Relaxed structures: Fm-3m TiC(100) on Fm-3m Pt(100)

8 cells of TiC(100) on 9 of Pt(100), with [010] along [011]; the film is strained by −3.5% and −3.5% in the plane and +1.8% along its normal. The learned potential PET-MAD placed the film on the substrate, for up to three pairs of terminations. DFT then relaxed up to 6 Å on each side of the interface, with the rest of the substrate held and the rest of the film rigid, and the same atoms of each slab alone.

The interface (48 C, 54 Pt and 48 Ti atoms), relaxed in r2SCAN+rVV10:
150
Lattice="8.3482 0 0 0 8.3482 0 0 0 36" pbc="T T F"
Pt 1.392 1.393 6.512
Pt 4.175 1.393 6.512
Pt 6.957 1.393 6.512
Pt 1.392 4.176 6.512
Pt 4.175 4.176 6.512
Pt 6.957 4.176 6.512
Pt 1.392 6.959 6.512
Pt 4.175 6.959 6.512
Pt 6.957 6.959 6.512
Pt 0 0 8.424
Pt 2.783 0 8.424
Pt 5.565 0 8.424
Pt 0 2.783 8.424
Pt 2.783 2.783 8.424
Pt 5.565 2.783 8.424
Pt 0 5.565 8.424
Pt 2.783 5.565 8.424
Pt 5.565 5.565 8.424
Pt 1.39 1.391 10.385
Pt 4.173 1.391 10.385
Pt 6.956 1.391 10.385
Pt 1.39 4.174 10.385
Pt 4.173 4.174 10.385
Pt 6.956 4.174 10.385
Pt 1.39 6.957 10.385
Pt 4.173 6.957 10.385
Pt 6.956 6.957 10.385
Pt 0.013 0.018 12.339
Pt 2.785 0 12.349
Pt 5.517 2.732 12.31
Pt 0.011 2.772 12.307
Pt 2.764 2.773 12.339
Pt 0.05 5.614 12.308
Pt 2.802 5.577 12.34
Pt 5.556 5.575 12.307
Pt 5.557 8.329 12.339
Pt 6.96 4.172 14.087
Pt 6.829 1.346 14.275
Pt 1.433 1.355 14.26
Pt 4.134 4.041 14.275
Pt 1.437 4.308 14.274
Pt 4.144 6.992 14.261
Pt 7.096 6.997 14.275
Pt 4.14 1.353 14.536
Pt 1.436 6.996 14.539
Pt 8.252 2.884 15.921
Pt 5.676 5.46 15.923
Pt 8.328 0.29 16.446
Pt 2.499 2.815 16.446
Pt 3.083 5.531 16.444
Pt 5.612 8.055 16.444
Pt 5.555 2.757 16.473
Pt 0.032 5.582 16.474
Pt 2.797 8.345 16.507
C 3.824 1.018 18.498
C 8.021 1.018 18.461
C 1.776 3.122 18.461
C 5.927 3.122 18.502
Ti 8.019 3.124 18.486
C 3.824 5.215 18.457
Ti 5.93 5.213 18.484
C 8.021 5.215 18.504
C 1.777 7.319 18.498
C 5.928 7.319 18.458
Ti 5.928 1.048 18.618
Ti 1.745 1.05 18.618
Ti 3.853 3.122 18.618
Ti 1.747 5.215 18.618
Ti 3.856 7.287 18.616
Ti 8.021 7.29 18.618
C 1.754 1.042 20.736
C 5.931 1.038 20.727
Ti 8.021 1.038 20.743
Ti 1.757 3.122 20.743
C 3.845 3.125 20.727
Ti 5.934 3.128 20.71
C 8.022 3.121 20.687
C 1.757 5.212 20.727
Ti 3.845 5.215 20.743
C 5.927 5.216 20.687
Ti 8.015 5.209 20.71
C 3.848 7.295 20.736
Ti 5.928 7.299 20.743
C 8.019 7.299 20.727
Ti 3.84 1.034 20.765
Ti 1.762 7.303 20.765
Ti 1.755 1.041 22.922
C 3.845 1.038 22.905
Ti 5.935 1.041 22.917
C 8.017 1.039 22.905
C 1.757 3.126 22.905
Ti 3.848 3.128 22.917
C 5.935 3.128 22.906
Ti 8.015 3.128 22.909
Ti 1.755 5.209 22.917
C 3.845 5.211 22.905
Ti 5.935 5.208 22.91
C 8.016 5.209 22.907
C 1.757 7.298 22.905
Ti 3.848 7.296 22.923
C 5.933 7.298 22.905
Ti 8.016 7.296 22.917
C 1.758 1.037 25.113
Ti 3.844 1.038 25.098
C 5.932 1.037 25.113
Ti 8.018 1.038 25.098
Ti 1.757 3.125 25.098
C 3.845 3.124 25.113
Ti 5.931 3.125 25.098
C 8.019 3.124 25.113
C 1.758 5.212 25.113
Ti 3.844 5.212 25.098
C 5.932 5.212 25.113
Ti 8.018 5.212 25.098
Ti 1.757 7.299 25.098
C 3.845 7.298 25.113
Ti 5.931 7.299 25.098
C 8.019 7.298 25.113
Ti 1.758 1.038 27.274
C 3.844 1.037 27.3
Ti 5.932 1.038 27.274
C 8.018 1.037 27.3
C 1.757 3.124 27.3
Ti 3.845 3.125 27.274
C 5.931 3.124 27.3
Ti 8.019 3.125 27.274
Ti 1.758 5.212 27.274
C 3.844 5.211 27.3
Ti 5.932 5.212 27.274
C 8.018 5.211 27.3
C 1.757 7.298 27.3
Ti 3.845 7.3 27.274
C 5.931 7.298 27.3
Ti 8.019 7.3 27.274
Ti 3.845 1.038 29.405
Ti 8.02 1.038 29.405
Ti 1.758 3.125 29.405
Ti 5.933 3.125 29.405
Ti 3.845 5.212 29.405
Ti 8.02 5.212 29.405
Ti 1.758 7.299 29.405
Ti 5.933 7.299 29.405
C 1.758 1.038 29.522
C 5.933 1.038 29.522
C 3.846 3.125 29.522
C 8.02 3.125 29.522
C 1.758 5.212 29.522
C 5.933 5.212 29.522
C 3.846 7.299 29.522
C 8.02 7.299 29.522

The strained slab of Fm-3m TiC(100) alone (48 C and 48 Ti atoms), relaxed in r2SCAN+rVV10:
96
Lattice="8.3482 0 0 0 8.3482 0 0 0 25.6" pbc="T T F"
C 3.852 1.035 7.282
C 8.026 1.035 7.282
C 1.765 3.122 7.281
C 5.939 3.122 7.281
C 3.852 5.209 7.282
C 8.026 5.209 7.282
C 1.765 7.296 7.281
C 5.939 7.296 7.281
Ti 1.765 1.035 7.39
Ti 5.939 1.035 7.39
Ti 3.852 3.122 7.39
Ti 8.026 3.122 7.39
Ti 1.765 5.209 7.39
Ti 5.939 5.209 7.39
Ti 3.852 7.296 7.39
Ti 8.026 7.296 7.39
C 1.765 1.035 9.501
Ti 3.852 1.035 9.536
C 5.939 1.035 9.501
Ti 8.026 1.035 9.536
Ti 1.765 3.122 9.536
C 3.852 3.122 9.501
Ti 5.939 3.122 9.536
C 8.026 3.122 9.501
C 1.765 5.209 9.501
Ti 3.852 5.209 9.536
C 5.939 5.209 9.501
Ti 8.026 5.209 9.535
Ti 1.765 7.296 9.536
C 3.852 7.296 9.501
Ti 5.939 7.296 9.536
C 8.026 7.296 9.501
Ti 1.765 1.034 11.712
C 3.852 1.035 11.695
Ti 5.939 1.034 11.712
C 8.026 1.035 11.695
C 1.765 3.122 11.695
Ti 3.852 3.122 11.712
C 5.939 3.122 11.695
Ti 8.026 3.122 11.712
Ti 1.765 5.209 11.712
C 3.852 5.209 11.695
Ti 5.939 5.209 11.712
C 8.026 5.209 11.695
C 1.765 7.296 11.695
Ti 3.852 7.296 11.712
C 5.939 7.296 11.695
Ti 8.026 7.296 11.712
C 1.765 1.034 13.906
Ti 3.852 1.035 13.89
C 5.94 1.034 13.906
Ti 8.026 1.035 13.89
Ti 1.765 3.122 13.89
C 3.853 3.121 13.906
Ti 5.939 3.122 13.89
C 8.027 3.121 13.906
C 1.765 5.208 13.906
Ti 3.852 5.209 13.89
C 5.94 5.208 13.906
Ti 8.026 5.209 13.89
Ti 1.765 7.296 13.89
C 3.853 7.295 13.906
Ti 5.939 7.296 13.89
C 8.027 7.295 13.906
Ti 1.765 1.035 16.067
C 3.852 1.034 16.092
Ti 5.939 1.035 16.067
C 8.026 1.034 16.092
C 1.764 3.121 16.092
Ti 3.853 3.122 16.067
C 5.939 3.121 16.092
Ti 8.027 3.122 16.067
Ti 1.765 5.209 16.067
C 3.852 5.208 16.092
Ti 5.939 5.209 16.067
C 8.026 5.208 16.092
C 1.764 7.295 16.092
Ti 3.853 7.296 16.067
C 5.939 7.295 16.092
Ti 8.027 7.296 16.067
Ti 3.853 1.034 18.198
Ti 8.027 1.034 18.198
Ti 1.766 3.122 18.198
Ti 5.94 3.122 18.198
Ti 3.853 5.209 18.198
Ti 8.027 5.209 18.198
Ti 1.766 7.296 18.198
Ti 5.94 7.296 18.198
C 1.766 1.035 18.314
C 5.94 1.035 18.314
C 3.853 3.122 18.314
C 8.027 3.122 18.314
C 1.766 5.209 18.314
C 5.94 5.209 18.314
C 3.853 7.296 18.314
C 8.027 7.296 18.314
